Relaxed structures: F-43m ZnS(110) on I-42d CuGaS2(110)

2 cells of ZnS(110) on 1 of CuGaS2(110), with [1-1-2] along [1-11]; the film is strained by −1.2% and −2.6% in the plane and +1.7% along its normal. The learned potential PET-MAD placed the film on the substrate, for up to three pairs of terminations. DFT then relaxed up to 6 Å on each side of the interface, with the rest of the substrate held and the rest of the film rigid, and the same atoms of each slab alone.

The interface (12 Cu, 12 Ga, 44 S and 20 Zn atoms), relaxed in r2SCAN+rVV10:
88
Lattice="6.4373 0 0 -2.0646 6.0972 0 0 0 53.76" pbc="T T F"
S 3.248 2.337 6.697
S -1.048 5.406 7.022
Ga 2.928 0.373 7.542
Cu 5.068 3.237 7.551
Cu 2.353 2.87 8.719
S 0.088 2.283 8.93
S 2.195 5.25 8.897
Ga 4.312 6.092 8.894
S 3.263 2.287 10.763
Ga -1.013 3.061 10.773
S -1.018 5.346 10.781
Cu 1.143 6.093 10.759
Cu 0 0 12.649
Ga 2.186 3.049 12.649
S 2.218 5.337 12.648
S 0.029 2.285 12.651
Ga 3.219 0 14.525
S 3.25 2.288 14.527
Cu -1.032 3.049 14.525
S -1.003 5.334 14.523
Ga 0 0 16.401
S 0.031 2.288 16.399
Cu 2.186 3.049 16.401
S 2.216 5.334 16.403
Cu 3.219 0 18.277
S 3.248 2.285 18.275
Ga -1.032 3.049 18.277
S -1.001 5.337 18.279
Cu 0 0 20.153
S 0.029 2.285 20.154
Ga 2.186 3.049 20.153
S 2.218 5.337 20.151
Ga 3.219 0 22.028
S 3.25 2.288 22.03
Cu -1.032 3.049 22.028
S -1.003 5.334 22.027
S 0.027 2.283 23.908
Cu 2.185 3.041 23.909
S 2.213 5.326 23.897
Ga 4.364 6.09 23.898
S 3.236 2.267 25.788
Ga 5.378 3.06 25.761
S -1.003 5.337 25.768
Cu 1.149 6.079 25.767
S 0.046 2.263 27.634
Ga 2.202 3.124 27.638
S 2.208 5.355 27.634
Cu 4.361 6.071 27.639
S 3.215 2.273 29.534
S -1.056 5.363 29.536
Zn 1.123 6.012 29.544
Zn -1.03 3.097 29.565
S -0.012 2.277 31.472
Zn 2.156 3.051 31.49
S 2.189 5.346 31.49
Zn 4.384 6.06 31.468
S 3.212 2.286 33.401
Zn 5.396 3.032 33.408
S -1.037 5.333 33.418
Zn 1.14 6.077 33.413
S -0.004 2.285 35.339
Zn 2.176 3.03 35.339
S 2.183 5.333 35.339
Zn 4.362 6.079 35.339
S 3.215 2.285 37.27
Zn 5.394 3.03 37.271
S -1.036 5.333 37.27
Zn 1.143 6.079 37.271
S -0.004 2.285 39.202
Zn 2.176 3.03 39.203
S 2.183 5.333 39.202
Zn 4.362 6.079 39.203
S 3.215 2.285 41.134
Zn 5.394 3.03 41.135
S -1.036 5.333 41.134
Zn 1.143 6.079 41.135
Zn 2.167 3.04 43.035
Zn 4.353 6.088 43.035
S -0.019 2.299 43.087
S 2.168 5.347 43.087
S 3.219 2.286 44.963
S -1.032 5.335 44.963
Zn 5.406 3.026 45.082
Zn 1.155 6.075 45.082
Zn 6.118 0.203 46.494
Zn 1.867 3.252 46.494
S -0.091 2.348 47.071
S 2.095 5.397 47.071

The strained slab of F-43m ZnS(110) alone (20 S and 20 Zn atoms), relaxed in r2SCAN+rVV10:
40
Lattice="6.4373 0 0 -2.0646 6.0972 0 0 0 30.72" pbc="T T F"
S 3.129 2.349 6.525
S -1.123 5.397 6.524
Zn 2.898 0.206 7.103
Zn 5.084 3.254 7.103
Zn 2.185 3.022 8.516
Zn 4.371 6.07 8.516
S -0.003 2.282 8.635
S 2.184 5.332 8.634
S 3.195 2.295 10.513
S -1.056 5.343 10.513
Zn 5.381 3.036 10.56
Zn 1.129 6.085 10.56
S -0.007 2.281 12.464
Zn 2.173 3.026 12.464
S 2.18 5.329 12.464
Zn 4.359 6.075 12.464
S 3.212 2.281 14.395
Zn 5.392 3.026 14.396
S -1.039 5.329 14.395
Zn 1.141 6.075 14.396
S -0.007 2.281 16.327
Zn 2.173 3.026 16.328
S 2.18 5.329 16.327
Zn 4.359 6.075 16.328
S 3.212 2.281 18.259
Zn 5.392 3.026 18.26
S -1.039 5.329 18.259
Zn 1.141 6.075 18.26
S -0.022 2.295 20.212
Zn 2.164 3.036 20.16
S 2.165 5.343 20.212
Zn 4.35 6.084 20.16
S 3.216 2.282 22.088
S -1.035 5.33 22.088
Zn 5.404 3.022 22.207
Zn 1.153 6.071 22.207
Zn 6.115 0.2 23.619
Zn 1.864 3.248 23.619
S -0.094 2.344 24.196
S 2.092 5.393 24.196
